Relaxed structures from a DFT study of Pt on Si's site at the perfect 60° dislocation in Si (Fd-3m)

They can include metastable forms and reference structures, such as a clean host or a free molecule. Learned potentials proposed many of the starting structures, and made any amorphous part.

The defect in the dipole's cell (PtSi575, charge -2), relaxed in r2SCAN:
576
Lattice="18.2425 -18.9558 -1.0481 21.6862 18.9558 0.6063 0 0 15.3992" pbc="T T T"
Si 23.906 -0.376 -0.22
Si 26.078 0.501 -0.236
Si 17.623 -2.761 -0.068
Si 19.841 -16.199 0.011
Si 22.117 -15.389 0.022
Si 20.058 -6.711 0.045
Si 22.271 -5.907 0.041
Si 15.473 -3.599 0.003
Si 22.12 -3.539 -0.046
Si 24.335 -2.717 -0.029
Si 15.508 -15.439 0.071
Si 15.656 -13.087 0.137
Si 22.288 -13.023 0.07
Si 24.556 -12.255 0.108
Si 17.86 -12.248 0.089
Si 17.901 -9.888 0.105
Si 24.604 -9.861 0.103
Si 20.111 -9.075 0.079
Si 13.497 -6.837 0.145
Si 26.854 -6.628 0.112
Si 15.639 -5.952 0.084
Si 29.114 -3.26 0.125
Si 11.285 -3.182 0.141
Si 13.543 -9.156 0.176
Si 26.856 -9.057 0.159
Si 29.099 -5.727 0.173
Si 11.344 -9.889 0.344
Si 10.878 -0.933 0.326
Si 31.555 -2.628 0.374
Si 9.119 -6.146 0.48
Si 38.8 -0.433 0.519
Si 32.288 -0.332 0.515
Si 34.552 0.387 0.541
Si 6.902 -6.787 0.601
Si 9.128 -3.858 0.587
Si 34.976 2.724 0.737
Si 4.964 -2.738 0.755
Si 30.809 3.844 0.925
Si 33.035 6.759 0.888
Si 5.416 -0.403 0.969
Si 7.691 0.317 1.035
Si 1.137 0.42 0.975
Si 30.817 6.127 1.016
Si 8.396 2.625 1.131
Si 28.597 9.86 1.136
Si 29.203 0.802 1.301
Si 28.684 3.06 1.308
Si 10.834 3.293 1.337
Si 10.84 5.747 1.291
Si 26.461 6.777 1.301
Si 13.083 9.062 1.309
Si 26.404 9.106 1.287
Si 24.286 13.071 1.346
Si 17.673 5.909 1.425
Si 24.3 5.942 1.385
Si 13.089 6.636 1.353
Si 19.885 6.707 1.422
Si 19.829 9.069 1.396
Si 15.336 9.859 1.371
Si 22.04 9.879 1.371
Si 22.08 12.237 1.394
Si 15.383 12.25 1.374
Si 17.651 13.015 1.414
Si 24.431 15.424 1.418
Si 15.618 2.724 1.487
Si 22.312 2.751 1.527
Si 17.826 3.544 1.503
Si 24.457 3.594 1.468
Si 17.821 15.379 1.468
Si 20.097 16.187 1.478
Si 13.968 -0.46 1.668
Si 20.564 -0.406 1.701
Si 16.108 0.386 1.653
Si 22.752 0.413 1.696
Si 27.234 -0.286 1.771
Si 18.778 -15.396 1.95
Si 18.76 -3.562 1.872
Si 25.556 -3.491 1.931
Si 14.368 -2.811 1.922
Si 20.946 -2.754 1.858
Si 16.549 -16.245 1.977
Si 18.948 -13.037 2.003
Si 21.182 -12.228 1.996
Si 21.23 -9.862 2.003
Si 16.805 -9.097 2.036
Si 23.465 -9.069 2.018
Si 16.742 -6.743 2.009
Si 23.428 -6.69 1.978
Si 18.926 -5.923 1.962
Si 25.661 -5.874 2.014
Si 12.354 -3.908 2.045
Si 27.796 -2.607 1.994
Si 14.598 -12.266 2.072
Si 14.622 -9.928 2.097
Si 27.976 -9.912 2.104
Si 30.228 -6.609 2.126
Si 12.43 -6.191 2.122
Si 32.517 -5.887 2.25
Si 10.237 -9.167 2.307
Si 32.648 -3.506 2.297
Si 10.223 -6.865 2.366
Si 34.985 -2.77 2.358
Si 31.295 0.682 2.38
Si 5.852 -5.959 2.549
Si 8.106 -2.949 2.547
Si 35.536 -0.448 2.463
Si 37.789 0.376 2.471
Si 5.916 -3.629 2.647
Si 33.999 3.609 2.687
Si 10.831 -0.899 2.772
Si 31.796 2.941 2.782
Si 34.079 5.94 2.782
Si 2.18 -0.394 2.902
Si 4.46 0.418 2.938
Si 8.551 -0.664 2.955
Si 4.959 2.751 2.994
Si 29.722 6.83 2.983
Si 29.695 9.132 3.039
Si 7.298 3.476 3.058
Si 7.425 5.866 3.09
Si 27.563 6.022 3.22
Si 9.709 6.608 3.192
Si 11.96 9.912 3.213
Si 25.311 9.923 3.208
Si 12.141 2.624 3.316
Si 27.666 3.691 3.324
Si 14.28 5.875 3.299
Si 16.514 6.688 3.337
Si 23.191 6.733 3.307
Si 16.474 9.066 3.305
Si 23.132 9.086 3.288
Si 18.711 9.855 3.321
Si 18.759 12.221 3.335
Si 25.334 12.255 3.25
Si 20.995 13.029 3.33
Si 18.99 2.748 3.449
Si 25.565 2.798 3.403
Si 14.388 3.492 3.375
Si 21.173 3.558 3.431
Si 21.008 5.917 3.351
Si 21.168 15.388 3.392
Si 23.406 16.227 3.372
Si 12.678 0.303 3.494
Si 17.226 -0.422 3.616
Si 19.394 0.402 3.6
Si 23.929 -0.389 3.663
Si 26.094 0.488 3.673
Si 15.485 -3.602 3.847
Si 22.113 -3.549 3.805
Si 17.632 -2.766 3.787
Si 24.329 -2.736 3.824
Si 19.843 -16.196 3.865
Si 15.501 -15.439 3.914
Si 22.114 -15.383 3.872
Si 22.285 -13.02 3.92
Si 17.859 -12.252 3.939
Si 20.109 -9.08 3.927
Si 20.054 -6.716 3.892
Si 15.64 -5.958 3.939
Si 22.267 -5.916 3.89
Si 11.208 -3 3.855
Si 15.652 -13.084 3.978
Si 24.553 -12.255 3.956
Si 17.899 -9.891 3.955
Si 24.6 -9.864 3.952
Si 26.853 -9.067 4.01
Si 13.511 -6.875 4.048
Si 26.845 -6.643 3.963
Si 29.094 -5.759 4.028
Si 29.093 -3.31 3.977
Si 13.549 -9.187 4.055
Si 11.342 -9.91 4.199
Si 31.522 -2.652 4.208
Si 9.127 -6.096 4.319
Si 32.143 -0.333 4.295
Si 6.911 -6.751 4.446
Si 9.12 -3.796 4.412
Si 38.818 -0.442 4.383
Si 34.462 0.395 4.365
Si 4.989 -2.74 4.622
Si 34.962 2.724 4.579
Si 33.03 6.736 4.742
Si 1.13 0.424 4.825
Si 30.825 3.779 4.78
Si 5.514 -0.415 4.862
Si 30.813 6.079 4.866
Si 7.86 0.295 4.973
Si 8.427 2.63 4.992
Si 28.596 9.895 4.985
Si 10.845 5.751 5.145
Si 26.432 6.847 5.108
Si 26.393 9.16 5.114
Si 10.849 3.3 5.195
Si 24.297 5.946 5.226
Si 13.092 6.638 5.204
Si 13.084 9.063 5.159
Si 19.828 9.071 5.246
Si 15.338 9.853 5.224
Si 22.039 9.883 5.219
Si 15.387 12.241 5.229
Si 22.081 12.242 5.246
Si 24.293 13.064 5.202
Si 15.603 2.724 5.332
Si 28.731 2.971 5.291
Si 24.447 3.592 5.31
Si 17.668 5.906 5.275
Si 19.881 6.706 5.272
Si 17.654 13.007 5.266
Si 17.827 15.368 5.323
Si 24.447 15.421 5.281
Si 20.099 16.182 5.33
Si 22.301 2.755 5.366
Si 17.818 3.539 5.351
Si 13.836 -0.504 5.489
Si 20.547 -0.412 5.541
Si 16.004 0.375 5.483
Si 22.71 0.411 5.526
Si 18.758 -3.57 5.726
Si 20.941 -2.759 5.708
Si 27.258 -0.318 5.659
Si 16.538 -16.244 5.824
Si 18.773 -15.402 5.802
Si 21.178 -12.234 5.849
Si 23.42 -6.698 5.831
Si 18.93 -5.929 5.814
Si 12.282 -3.741 5.808
Si 25.544 -3.503 5.785
Si 14.37 -2.814 5.759
Si 27.791 -2.638 5.849
Si 18.943 -13.042 5.856
Si 14.61 -12.284 5.928
Si 21.225 -9.867 5.855
Si 16.807 -9.098 5.887
Si 23.462 -9.077 5.87
Si 16.747 -6.743 5.86
Si 12.383 -6.067 5.938
Si 25.654 -5.885 5.868
Si 14.635 -9.957 5.957
Si 27.976 -9.913 5.956
Si 30.229 -6.616 5.982
Si 10.241 -9.149 6.147
Si 32.515 -5.883 6.097
Si 32.643 -3.498 6.14
Si 10.215 -6.844 6.205
Si 34.982 -2.768 6.202
Si 35.496 -0.439 6.286
Si 37.768 0.377 6.308
Si 31.391 0.645 6.272
Si 5.868 -5.952 6.409
Si 8.168 -2.947 6.423
Si 29.106 0.88 6.393
Si 5.96 -3.619 6.514
Si 34.023 3.611 6.546
Si 31.832 2.933 6.649
Si 34.088 5.939 6.636
Si 2.155 -0.392 6.74
Si 4.418 0.43 6.752
Si 4.957 2.755 6.839
Si 29.714 6.845 6.815
Si 8.754 -0.721 6.914
Si 7.298 3.489 6.9
Si 7.423 5.875 6.936
Si 29.7 9.147 6.876
Si 27.506 6.171 7.039
Si 9.708 6.611 7.042
Si 27.58 3.888 7.09
Si 23.133 9.091 7.136
Si 11.961 9.908 7.066
Si 25.32 9.912 7.073
Si 25.348 12.251 7.109
Si 12.144 2.592 7.176
Si 25.561 2.8 7.231
Si 14.385 3.481 7.229
Si 14.277 5.868 7.151
Si 21.008 5.917 7.199
Si 16.511 6.683 7.189
Si 23.191 6.74 7.151
Si 16.473 9.061 7.158
Si 18.709 9.853 7.173
Si 18.757 12.219 7.19
Si 20.991 13.026 7.182
Si 21.16 15.384 7.246
Si 23.391 16.228 7.217
Si 18.985 2.747 7.295
Si 21.167 3.557 7.276
Si 17.208 -0.421 7.433
Si 12.744 0.276 7.421
Si 19.381 0.399 7.432
Si 23.819 -0.399 7.491
Si 25.958 0.447 7.471
Si 17.62 -2.763 7.631
Si 19.839 -16.202 7.718
Si 22.115 -15.392 7.726
Si 20.05 -6.72 7.746
Si 22.261 -5.921 7.742
Si 15.47 -3.601 7.702
Si 22.104 -3.556 7.655
Si 24.313 -2.735 7.67
Si 15.506 -15.444 7.776
Si 15.652 -13.092 7.84
Si 22.285 -13.027 7.772
Si 17.856 -12.253 7.791
Si 24.554 -12.261 7.81
Si 17.896 -9.894 7.807
Si 24.6 -9.868 7.805
Si 20.106 -9.083 7.78
Si 13.496 -6.838 7.844
Si 26.845 -6.644 7.815
Si 15.638 -5.954 7.784
Si 29.098 -3.304 7.831
Si 11.286 -3.181 7.841
Si 13.543 -9.157 7.876
Si 26.852 -9.069 7.862
Si 29.095 -5.757 7.881
Si 11.343 -9.889 8.043
Si 10.88 -0.931 8.026
Si 31.537 -2.643 8.06
Si 9.119 -6.143 8.182
Si 38.787 -0.432 8.242
Si 32.232 -0.339 8.195
Si 34.509 0.384 8.242
Si 6.902 -6.782 8.303
Si 9.129 -3.855 8.287
Si 34.973 2.717 8.439
Si 4.965 -2.738 8.457
Si 30.807 3.836 8.604
Si 33.035 6.76 8.583
Si 5.418 -0.403 8.671
Si 7.693 0.317 8.736
Si 1.13 0.417 8.689
Si 30.817 6.123 8.701
Si 29.047 0.92 8.843
Si 8.396 2.624 8.832
Si 28.593 9.865 8.839
Si 28.64 3.17 8.994
Si 10.835 3.292 9.037
Si 10.84 5.747 8.992
Si 26.432 6.821 9.012
Si 13.084 9.059 9.011
Si 26.391 9.138 8.995
Si 24.287 13.067 9.048
Si 24.434 3.601 9.134
Si 17.672 5.909 9.125
Si 24.285 5.95 9.073
Si 13.09 6.634 9.054
Si 19.884 6.707 9.121
Si 19.829 9.069 9.096
Si 15.337 9.857 9.075
Si 22.04 9.879 9.071
Si 15.383 12.25 9.081
Si 22.08 12.237 9.095
Si 17.652 13.015 9.119
Si 24.433 15.421 9.12
Si 15.616 2.723 9.187
Si 22.292 2.753 9.214
Si 17.824 3.544 9.203
Si 17.817 15.38 9.179
Si 20.095 16.187 9.185
Si 13.969 -0.46 9.37
Si 20.517 -0.414 9.402
Si 27.175 -0.29 9.41
Si 16.108 0.386 9.355
Si 22.685 0.41 9.392
Si 18.751 -3.569 9.573
Si 25.544 -3.49 9.628
Si 14.367 -2.812 9.623
Si 20.934 -2.759 9.557
Si 16.538 -16.248 9.684
Si 18.771 -15.398 9.654
Si 18.945 -13.039 9.706
Si 21.179 -12.23 9.698
Si 21.228 -9.864 9.705
Si 16.798 -9.103 9.737
Si 23.463 -9.071 9.719
Si 16.736 -6.75 9.71
Si 23.424 -6.692 9.679
Si 18.92 -5.929 9.664
Si 25.657 -5.875 9.715
Si 12.354 -3.91 9.745
Si 27.784 -2.601 9.685
Si 14.585 -12.275 9.773
Si 14.614 -9.937 9.797
Si 27.975 -9.916 9.807
Si 30.227 -6.619 9.832
Si 12.429 -6.194 9.822
Si 10.235 -9.171 10.006
Si 32.51 -5.879 9.953
Si 32.629 -3.492 10.002
Si 31.149 0.694 10.007
Si 10.222 -6.868 10.067
Si 34.966 -2.765 10.063
Si 8.107 -2.948 10.249
Si 35.459 -0.433 10.191
Si 37.74 0.379 10.184
Si 5.852 -5.959 10.252
Si 5.917 -3.629 10.349
Si 33.972 3.593 10.379
Si 10.833 -0.9 10.473
Si 31.765 2.915 10.465
Si 34.064 5.925 10.478
Si 2.184 -0.397 10.606
Si 4.463 0.418 10.64
Si 8.554 -0.664 10.656
Si 4.961 2.751 10.697
Si 29.717 6.818 10.675
Si 29.695 9.124 10.736
Si 7.299 3.475 10.759
Si 7.425 5.865 10.791
Si 27.541 6.056 10.919
Si 9.709 6.606 10.893
Si 11.96 9.905 10.916
Si 25.308 9.928 10.924
Si 12.143 2.624 11.017
Si 27.631 3.732 11.009
Si 14.281 5.874 11
Si 16.515 6.686 11.039
Si 23.188 6.731 11.008
Si 16.475 9.065 11.008
Si 23.13 9.084 10.989
Si 18.712 9.853 11.023
Si 18.76 12.219 11.038
Si 25.332 12.258 10.959
Si 20.996 13.026 11.032
Si 18.988 2.746 11.149
Si 25.531 2.828 11.065
Si 14.389 3.491 11.077
Si 21.17 3.559 11.129
Si 21.005 5.917 11.053
Si 21.169 15.385 11.096
Si 23.407 16.224 11.074
Si 12.68 0.303 11.196
Si 17.22 -0.425 11.324
Si 23.876 -0.387 11.332
Si 19.386 0.4 11.312
Si 26.015 0.514 11.282
Si 15.48 -3.609 11.548
Si 22.108 -3.548 11.504
Si 17.628 -2.77 11.489
Si 24.321 -2.723 11.517
Si 19.842 -16.196 11.564
Si 15.478 -15.443 11.615
Si 22.114 -15.381 11.572
Si 22.286 -13.018 11.62
Si 17.852 -12.254 11.639
Si 20.107 -9.08 11.628
Si 20.053 -6.716 11.593
Si 15.632 -5.967 11.64
Si 22.266 -5.913 11.59
Si 11.208 -3.001 11.555
Si 15.643 -13.088 11.679
Si 24.553 -12.253 11.657
Si 17.896 -9.893 11.655
Si 24.601 -9.861 11.653
Si 26.852 -9.064 11.712
Si 13.502 -6.889 11.748
Si 26.845 -6.639 11.662
Si 29.089 -5.757 11.725
Si 29.089 -3.309 11.664
Si 13.534 -9.204 11.755
Si 11.324 -9.939 11.897
Si 31.49 -2.629 11.909
Si 9.127 -6.098 12.019
Si 31.937 -0.272 12.029
Si 6.912 -6.757 12.145
Si 9.121 -3.797 12.112
Si 38.808 -0.44 12.075
Si 34.338 0.41 12.09
Si 4.99 -2.74 12.322
Si 34.93 2.723 12.282
Si 32.999 6.698 12.439
Si 1.124 0.426 12.52
Si 30.765 3.701 12.469
Si 5.519 -0.415 12.561
Si 30.777 6.019 12.556
Si 7.863 0.295 12.673
Si 8.429 2.631 12.692
Si 28.598 9.887 12.684
Si 10.846 5.751 12.846
Si 26.438 6.836 12.831
Si 26.396 9.153 12.827
Si 28.663 2.816 12.887
Si 10.85 3.299 12.895
Si 24.297 5.947 12.928
Si 13.093 6.637 12.905
Si 13.084 9.061 12.862
Si 19.83 9.068 12.949
Si 15.337 9.856 12.924
Si 22.04 9.878 12.923
Si 15.384 12.247 12.928
Si 22.082 12.238 12.947
Si 24.292 13.064 12.909
Si 15.606 2.723 13.035
Si 24.448 3.595 13.006
Si 17.67 5.904 12.977
Si 19.883 6.703 12.976
Si 17.652 13.009 12.965
Si 17.821 15.37 13.02
Si 24.449 15.421 12.983
Si 20.094 16.182 13.028
Si 22.302 2.758 13.065
Si 17.822 3.537 13.055
Si 13.835 -0.506 13.192
Si 27.249 -0.205 13.189
Si 16.003 0.374 13.19
Si 22.73 0.419 13.234
Si 20.561 -0.408 13.251
Si 18.761 -3.568 13.427
Si 20.945 -2.755 13.409
Si 16.533 -16.241 13.518
Si 18.77 -15.397 13.497
Si 21.182 -12.225 13.547
Si 23.436 -6.673 13.529
Si 18.93 -5.927 13.514
Si 12.281 -3.744 13.508
Si 25.568 -3.442 13.475
Si 14.369 -2.816 13.46
Si 27.832 -2.538 13.518
Si 18.946 -13.037 13.553
Si 14.601 -12.286 13.628
Si 21.233 -9.856 13.554
Si 16.804 -9.099 13.586
Si 23.471 -9.059 13.569
Si 16.746 -6.744 13.56
Si 12.38 -6.071 13.638
Si 25.675 -5.845 13.564
Si 14.632 -9.959 13.657
Si 27.977 -9.91 13.655
Si 30.228 -6.607 13.68
Si 10.238 -9.158 13.845
Si 32.512 -5.87 13.793
Si 32.634 -3.48 13.835
Si 10.214 -6.852 13.904
Si 34.976 -2.761 13.897
Si 35.475 -0.431 13.962
Si 37.755 0.382 13.992
Si 5.869 -5.954 14.107
Si 8.168 -2.948 14.122
Si 31.236 0.672 14.111
Si 5.96 -3.621 14.213
Pt 28.928 0.92 14.304
Si 33.999 3.607 14.251
Si 34.078 5.934 14.338
Si 2.16 -0.391 14.43
Si 4.42 0.431 14.447
Si 31.798 2.939 14.369
Si 4.959 2.756 14.536
Si 29.723 6.827 14.512
Si 8.753 -0.722 14.614
Si 7.299 3.491 14.599
Si 7.425 5.876 14.635
Si 29.7 9.132 14.573
Si 27.539 6.09 14.729
Si 9.709 6.614 14.741
Si 27.626 3.781 14.768
Si 23.137 9.085 14.839
Si 11.961 9.914 14.766
Si 25.324 9.907 14.78
Si 25.349 12.247 14.813
Si 12.144 2.592 14.876
Si 25.553 2.821 14.946
Si 14.385 3.481 14.93
Si 14.277 5.867 14.852
Si 21.014 5.914 14.904
Si 16.511 6.682 14.889
Si 23.198 6.732 14.86
Si 16.472 9.061 14.856
Si 18.708 9.852 14.872
Si 18.756 12.217 14.887
Si 20.991 13.025 14.88
Si 21.16 15.383 14.94
Si 23.39 16.23 14.914
Si 18.996 2.747 15
Si 21.181 3.555 14.985
Si 17.218 -0.419 15.137
Si 12.741 0.275 15.121
Si 19.396 0.401 15.141
